Relaxed point defects in Cu2InAlTe4 (I-4)

Each is one defect in a periodic cell, named by the atoms that it adds and removes. Nearby atoms may have rearranged, and its site needn't be the most stable one. Unless it was free, the lattice is the bulk crystal's, which may come from another functional.

One interstitial H atom (Al6Cu12HIn6Te24, charge +1), loosely relaxed in r2SCAN:
49
Lattice="3.0682 -9.2045 -6.1238 3.0682 9.2045 -6.1238 9.2045 -3.0682 6.1238" pbc="T T T"
Cu 6.144 -0.007 -12.215
Cu 6.135 3.062 -9.164
Cu 6.139 -3.065 -9.144
Al 9.193 -0.02 -9.142
Te 7.741 -4.462 -7.662
Te 4.528 -1.675 -7.68
Te 10.659 -1.67 -7.689
Te 7.753 1.66 -7.699
Te 4.539 4.467 -7.688
In 6.117 -6.141 -6.084
Cu 3.066 -3.072 -6.089
Cu 9.224 -3.067 -6.084
In 6.124 0.024 -6.124
In 12.299 -0.025 -6.118
Cu 3.104 3.092 -6.074
Cu 9.194 3.066 -6.112
In 6.129 6.146 -6.095
Te 7.772 -7.745 -4.468
Te 4.468 -4.526 -4.493
Te 10.609 -4.505 -4.458
Te 7.742 -1.642 -4.526
Te 13.942 -1.62 -4.498
Te 4.464 1.593 -4.488
Te 10.652 1.637 -4.537
Te 7.806 4.529 -4.514
Te 4.472 7.739 -4.491
Cu 9.533 -0.298 -3.33
Al 6.057 3.163 -3.113
Cu 9.204 -6.144 -3.023
Al 6.118 -3.093 -3.01
Al 12.308 -3.076 -3.015
Cu 3.048 -0.011 -3.024
Al 12.302 3.059 -3.016
Cu 9.193 6.131 -3.031
H 8.506 0.737 -2.397
Te 10.825 -7.542 -1.565
Te 7.592 -4.735 -1.567
Te 4.676 -1.414 -1.571
Te 1.455 1.403 -1.561
Te 10.839 4.742 -1.588
Te 10.876 -1.443 -1.509
Te 7.387 1.625 -1.326
In 9.189 -3.089 0.042
Cu 6.07 -0.06 0.104
In 9.324 3.181 0.15
Te 10.866 -4.685 1.627
Te 7.552 -1.47 1.645
Te 10.886 1.434 1.658
Al 9.2 -0.007 3.114

One interstitial H atom (Al6Cu12HIn6Te24, charge -1), loosely relaxed in r2SCAN:
49
Lattice="3.0682 -9.2045 -6.1238 3.0682 9.2045 -6.1238 9.2045 -3.0682 6.1238" pbc="T T T"
Cu 6.018 -3.093 -9.121
Cu 6.252 3.031 -9.076
Te 7.946 1.492 -7.869
Te 7.749 -4.452 -7.723
Te 10.723 -1.75 -7.63
Te 4.491 -1.622 -7.642
Te 4.667 4.541 -7.648
In 6.236 0.092 -6.201
Cu 9.16 3.004 -6.189
In 6.133 -6.099 -6.12
Cu 3.043 -3.059 -6.07
Cu 9.187 -3.085 -6.068
In 12.248 0.009 -6.098
Cu 3.138 3.124 -6.136
Te 7.865 -7.644 -4.569
Te 4.481 -4.51 -4.497
Te 10.637 -4.508 -4.48
Te 7.794 -1.584 -4.518
Te 13.937 -1.54 -4.475
Te 4.517 1.628 -4.545
Te 10.635 1.661 -4.513
Te 7.817 4.482 -4.538
Te 4.231 7.751 -4.506
Al 6.464 -9.654 -3.501
Al 6.134 -3.028 -3.054
Cu 3.083 0.04 -3.08
Cu 9.245 0.016 -3.076
Al 6.146 3.088 -3.062
Cu 9.214 -6.087 -3.008
Al 12.296 -3.036 -3.031
Al 12.342 3.025 -2.999
Cu 9.218 6.069 -3.036
Te 10.816 -7.544 -1.568
Te 7.574 -4.692 -1.573
Te 10.845 -1.371 -1.571
Te 4.712 -1.345 -1.61
Te 1.452 1.425 -1.587
Te 7.642 1.445 -1.619
Te 10.854 4.703 -1.59
Cu 12.193 -12.193 -0.008
In 9.201 -3.033 0.013
Cu 6.187 0.075 -0.022
In 9.217 3.093 0.02
In 3.144 -2.843 0.213
Te 10.848 -4.655 1.624
H 4.169 -1.468 1.589
Te 7.512 -1.453 1.616
Te 10.842 1.428 1.606
Al 9.177 -0.006 3.073

One interstitial H atom (Al6Cu12HIn6Te24, atomic moments summing to 0.6 μB), loosely relaxed in r2SCAN:
49
Lattice="3.0682 -9.2045 -6.1238 3.0682 9.2045 -6.1238 9.2045 -3.0682 6.1238" pbc="T T T"
Cu 6.137 -0.016 -12.188
Cu 6.138 3.059 -9.17
Cu 6.157 -3.064 -9.124
Al 9.19 -0.016 -9.138
Te 4.531 -1.667 -7.7
Te 10.666 -1.668 -7.69
Te 7.742 1.648 -7.694
Te 4.534 4.47 -7.703
Te 7.755 -4.435 -7.641
In 6.134 -6.14 -6.102
Cu 3.086 -3.08 -6.118
Cu 9.238 -3.055 -6.074
In 6.112 0.017 -6.085
Cu 9.179 3.045 -6.088
Cu 3.108 3.072 -6.109
In 6.132 6.134 -6.104
Te 7.771 -7.754 -4.468
Te 4.477 -4.531 -4.5
Te 10.576 -4.503 -4.452
Te 7.763 -1.643 -4.511
Te 13.924 -1.633 -4.484
Te 4.429 1.603 -4.492
Te 10.66 1.628 -4.528
Te 7.79 4.516 -4.5
Te 4.478 7.729 -4.486
Cu 9.47 -0.228 -3.269
Al 6.022 3.152 -3.099
Cu 9.191 -6.145 -3.015
Al 6.134 -3.101 -3.016
Al 12.261 -3.089 -3.018
Cu 3.042 -0.018 -3.024
H 8.44 0.833 -2.405
Te 10.887 4.791 -1.655
Te 10.849 -7.553 -1.594
Te 4.678 -1.425 -1.583
Te 7.574 -4.749 -1.543
Te 10.854 -1.427 -1.521
Te 1.459 1.372 -1.524
Te 7.304 1.655 -1.342
In 9.245 -9.219 -0.001
In 9.191 -3.086 0.039
Cu 6.063 -0.061 0.084
In 9.385 3.139 0.149
Te 10.891 -4.697 1.598
Te 7.561 -1.44 1.626
Te 10.985 1.351 1.729
Al 9.242 -6.117 3.092
Cu 6.128 -3.053 3.06
Al 9.251 -0.029 3.112
